Tetragonal Pt3PdCo4 from first principles

This crystal was derived from Pt3PdNi4 (P4mm; itself a constructed crystal) by replacing Ni by Co.

Structure relaxed by PBEsol in the program VASP. Also run on that structure: the hybrid HSE06 (our DFT code).

Computing times, on virtual CPUs of a shared AMD EPYC server
Method | k-points | One run
PBEsol (VASP) | 15×15×3 | not given
HLE17 (VASP) | 15×15×3 | not given
r2SCAN (our DFT code) | 15×15×3 | 2.4 min on 1 CPU
HSE06 (our DFT code) | 12×12×3 | 2.3 min on 16 CPUs
PBEsol+DMFT (w2dynamics) | 14×14×2 | not given
One run is the wall time to compute the 8-atom cell from scratch, at fixed geometry with those k-points, plus any analysis of its bands, orbitals and charges, which differs between methods. DMFT's k-points and times are for primitive cells, which can have fewer atoms, and one run covers its bands and all the iterations of its loop.

The anisotropy is the energy with the spins across an axis, as a mean over such directions, less that with them along it. Here that axis is the crystal's main axis of symmetry. It is the spin-orbit part alone, with no dipolar or shape energy, for a perfectly ordered crystal at 0 K, from the magnetic force theorem on a finer k-mesh than the one listed (in the first method, 24×24×5). In tests on 17 metals, PBEsol gave the measured sign for 16, but came within a factor of two for only 10. HSE06 tends to make a metal's bands too wide and its moments too large, so a GGA is often nearer to measurement. Bulk Pt3PdCo4 was computed with parallel spins. At its relaxed geometry under PBEsol, one antiparallel start ends about 195 meV per magnetic atom higher, and no other order was tried.

data_Pt3PdCo4
_symmetry_space_group_name_H-M 'P4mm'
_symmetry_Int_Tables_number 99
_cell_length_a 2.66
_cell_length_b 2.66
_cell_length_c 14.499
_cell_angle_alpha 90
_cell_angle_beta 90
_cell_angle_gamma 90
loop_
_atom_site_label
_atom_site_fract_x
_atom_site_fract_y
_atom_site_fract_z
Co1 0 0 0.9979
Co2 0 0 0.2514
Co3 0 0 0.5043
Co4 0.5 0.5 0.6074
Pd1 0 0 0.732
Pt1 0.5 0.5 0.1255
Pt2 0.5 0.5 0.3762
Pt3 0.5 0.5 0.8759

Property | PBEsol | HSE06
Spin moment per atom (μB) | 1.07 | 1.22
Volume per atom (Å³) | 12.82 | n/a
Magnetocrystalline anisotropy (positive for an easy axis), in meV/atom | 0.315 | n/a
Magnetocrystalline anisotropy per volume (positive for an easy axis), in MJ/m³ | 3.94 | n/a

It has no band gap in PBEsol, and the states at the Fermi level are mainly Co d. It has none in HSE06 either. In our DFT code, PBEsol gives a magnetocrystalline anisotropy (positive for an easy axis) of 0.283 meV/atom and a magnetocrystalline anisotropy per volume (positive for an easy axis) of 3.52 MJ/m³. r2SCAN in our DFT code disagrees on the magnetocrystalline anisotropy per volume (positive for an easy axis), giving 1.74 MJ/m³. LDA in our DFT code disagrees on the magnetocrystalline anisotropy per volume (positive for an easy axis), giving 5.93 MJ/m³. Dynamical mean-field theory (PBEsol+DMFT in w2dynamics; U = 7.3 eV and J = 0.88 eV on Co d; U = 5.1 eV and J = 0.7 eV on Pd d) describes the paramagnet at 600 K. Such results depend on U and J. The paramagnet is a metal whose quasiparticles are damped, so its mass enhancement is rough. It has a mass enhancement of 2.9 and unscreened d moments of up to 1.4 μB.

At 0 K, PBEsol in our DFT code finds no imaginary vibration at the zone centre.